Relaxed structures: P63/mmc Hf(10-10) on P21/c Ba2TiO4(001)

6 cells of Hf(10-10) on 2 of Ba2TiO4(001), with [1-210] along [100]; the film is strained by +1.6% and −4.2% in the plane and +1.3% along its normal. The learned potential PET-MAD placed the film on the substrate, for up to three pairs of terminations. DFT then relaxed up to 6 Å on each side of the interface, with the rest of the substrate held and the rest of the film rigid, and the same atoms of each slab alone.

The interface (Ba32Hf60O64Ti16), relaxed in r2SCAN+rVV10:
172
Lattice="6.0955 0 0 0 15.3073 0 0 0 48" pbc="T T F"
Ba 0.071 3.525 6.925
Ba 0.071 11.179 6.925
O 4.514 1.7 7.333
O 4.514 9.354 7.333
O 1.508 1.336 7.445
O 1.508 8.99 7.445
O 2.599 3.996 7.944
O 2.599 11.65 7.944
O 5.449 5.918 8.01
O 5.449 13.572 8.01
Ti 2.957 2.198 8.065
Ba 2.853 6.546 8.136
Ti 2.957 9.851 8.065
Ba 2.853 14.199 8.136
Ba 5.88 1.068 9.602
O 0.004 3.618 9.607
Ba 5.88 8.722 9.602
O 0.004 11.272 9.607
Ti 5.776 5.392 9.693
Ti 5.776 13.046 9.693
O 3.131 1.499 9.763
O 3.131 9.153 9.763
O 1.185 6.275 10.261
O 1.185 13.928 10.261
O 4.338 5.856 10.723
O 4.338 13.509 10.723
Ba 2.499 3.822 10.989
Ba 2.499 11.476 10.989
Ba 2.732 0.004 12.061
Ba 2.732 7.657 12.061
O 0.939 2.032 12.183
O 0.939 9.686 12.183
O 4.091 2.486 12.688
O 4.091 10.139 12.688
Ti 5.623 1.687 13.274
Ba 5.456 5.032 13.348
Ti 5.623 9.341 13.274
Ba 5.456 12.686 13.348
O 2.043 5.209 13.369
O 5.345 7.57 13.431
O 2.043 12.863 13.369
O 5.345 15.224 13.431
O 2.628 0.083 14.851
O 5.93 2.444 14.912
Ba 2.517 2.622 14.933
O 2.628 7.737 14.851
O 5.93 10.098 14.912
Ba 2.517 10.275 14.933
Ti 2.35 5.966 15.007
Ti 2.35 13.62 15.007
O 3.882 5.168 15.594
O 3.882 12.822 15.594
O 0.938 5.622 16.099
O 0.938 13.275 16.099
Ba 5.24 7.65 16.221
Ba 5.24 15.304 16.221
Ba 5.467 3.823 17.3
Ba 5.467 11.477 17.3
O 3.674 1.795 17.422
O 3.674 9.448 17.422
O 0.73 1.341 17.927
O 0.73 8.995 17.927
Ti 2.262 2.139 18.514
Ti 2.262 9.793 18.514
O 4.778 6.271 18.608
Ba 2.096 6.448 18.587
O 4.778 13.925 18.608
Ba 2.096 14.102 18.587
O 1.984 3.91 18.67
O 1.984 11.564 18.67
O 5.362 3.744 20.09
O 5.362 11.397 20.09
Ba 5.252 1.205 20.173
O 2.569 1.383 20.152
Ti 5.085 5.514 20.247
Ba 5.252 8.859 20.173
O 2.569 9.036 20.152
Ti 5.085 13.168 20.247
O 0.521 6.312 20.833
O 0.521 13.966 20.833
O 3.673 5.859 21.338
O 3.673 13.512 21.338
Ba 1.88 3.83 21.46
Ba 1.88 11.484 21.46
O 0.367 1.903 22.419
Ba 2.066 7.687 22.61
O 0.211 9.631 22.563
Ba 2.161 15.252 22.576
O 3.519 2.511 23.004
O 3.335 10.192 23.281
Ti 5.072 1.75 23.549
Ti 4.928 9.452 23.727
Ba 4.734 5.12 23.844
O 4.575 7.674 23.987
O 4.793 0.059 24.099
O 1.847 5.333 24.138
O 1.608 12.983 24.824
O 5.476 2.835 24.959
Ba 4.867 12.922 24.993
O 1.976 0.494 25.236
Ba 1.859 2.931 25.331
O 5.372 10.187 25.33
O 1.625 7.778 25.557
Ba 1.862 10.394 25.576
Ti 1.817 6.045 25.833
Ti 1.754 14.278 26.089
Ba 4.649 1.125 26.639
O 0.337 5.257 26.629
O 3.376 5.277 26.581
Ba 5.001 7.649 26.588
O 3.389 14.058 26.968
O 0.102 14.329 26.965
Hf 0.309 4.673 28.611
Hf 3.348 4.714 28.583
Hf 3.285 14.337 28.978
Hf 0.292 14.472 28.983
Hf 3.309 9.475 29.258
Hf 0.294 9.591 29.251
Hf 1.812 1.783 29.825
Hf 4.847 1.794 29.999
Hf 1.8 6.951 29.982
Hf 4.875 6.936 30.08
Hf 1.793 11.996 30.069
Hf 4.842 11.997 30.153
Hf 1.814 4.345 31.565
Hf 4.859 4.355 31.622
Hf 1.804 9.444 31.813
Hf 4.854 9.451 31.82
Hf 1.804 14.586 31.762
Hf 4.85 14.568 31.798
Hf 0.283 1.829 32.709
Hf 3.331 1.833 32.712
Hf 0.291 6.857 32.783
Hf 3.327 6.863 32.77
Hf 0.28 12.018 32.803
Hf 3.321 12.023 32.802
Hf 0.283 4.356 34.533
Hf 3.331 4.356 34.533
Hf 0.283 9.459 34.533
Hf 3.331 9.459 34.533
Hf 0.283 14.561 34.533
Hf 3.331 14.561 34.533
Hf 1.806 1.805 35.558
Hf 4.853 1.805 35.558
Hf 1.806 6.908 35.558
Hf 4.853 6.908 35.558
Hf 1.806 12.01 35.558
Hf 4.853 12.01 35.558
Hf 1.804 4.358 37.316
Hf 4.852 4.358 37.316
Hf 1.804 9.46 37.316
Hf 4.852 9.46 37.316
Hf 1.804 14.563 37.316
Hf 4.852 14.563 37.316
Hf 0.278 1.811 38.37
Hf 3.326 1.811 38.37
Hf 0.278 6.913 38.37
Hf 3.326 6.913 38.37
Hf 0.278 12.016 38.37
Hf 3.326 12.016 38.37
Hf 0.274 4.358 40.094
Hf 3.322 4.358 40.094
Hf 0.274 9.461 40.094
Hf 3.322 9.461 40.094
Hf 0.274 14.563 40.094
Hf 3.322 14.563 40.094
Hf 1.796 1.812 41.057
Hf 4.843 1.812 41.057
Hf 1.796 6.914 41.057
Hf 4.843 6.914 41.057
Hf 1.796 12.017 41.057
Hf 4.843 12.017 41.057

The strained slab of P63/mmc Hf(10-10) alone (Hf60), relaxed in r2SCAN+rVV10:
60
Lattice="6.0955 0 0 0 15.3073 0 0 0 25.6" pbc="T T F"
Hf 0.308 4.36 6.828
Hf 3.356 4.36 6.828
Hf 0.308 9.462 6.828
Hf 3.356 9.462 6.828
Hf 0.308 14.565 6.828
Hf 3.356 14.565 6.828
Hf 1.832 1.806 7.765
Hf 4.879 1.806 7.765
Hf 1.832 6.908 7.765
Hf 4.879 6.908 7.765
Hf 1.832 12.011 7.765
Hf 4.879 12.011 7.765
Hf 1.832 4.357 9.479
Hf 4.88 4.357 9.479
Hf 1.832 9.46 9.479
Hf 4.88 9.46 9.479
Hf 1.832 14.562 9.479
Hf 4.88 14.562 9.479
Hf 0.308 1.805 10.535
Hf 3.356 1.805 10.535
Hf 0.308 6.907 10.535
Hf 3.356 6.907 10.535
Hf 0.308 12.01 10.535
Hf 3.356 12.01 10.535
Hf 0.31 4.356 12.292
Hf 3.358 4.356 12.292
Hf 0.31 9.458 12.292
Hf 3.358 9.458 12.292
Hf 0.31 14.56 12.292
Hf 3.358 14.56 12.292
Hf 1.833 1.804 13.316
Hf 4.881 1.804 13.316
Hf 1.833 6.907 13.316
Hf 4.881 6.907 13.316
Hf 1.833 12.009 13.316
Hf 4.881 12.009 13.316
Hf 1.832 4.357 15.075
Hf 4.879 4.357 15.075
Hf 1.832 9.46 15.075
Hf 4.879 9.46 15.075
Hf 1.832 14.562 15.075
Hf 4.879 14.562 15.075
Hf 0.305 1.81 16.128
Hf 3.353 1.81 16.128
Hf 0.305 6.913 16.128
Hf 3.353 6.913 16.128
Hf 0.305 12.015 16.128
Hf 3.353 12.015 16.128
Hf 0.302 4.358 17.852
Hf 3.349 4.358 17.852
Hf 0.302 9.46 17.852
Hf 3.349 9.46 17.852
Hf 0.302 14.563 17.852
Hf 3.349 14.563 17.852
Hf 1.823 1.811 18.816
Hf 4.871 1.811 18.816
Hf 1.823 6.914 18.816
Hf 4.871 6.914 18.816
Hf 1.823 12.016 18.816
Hf 4.871 12.016 18.816
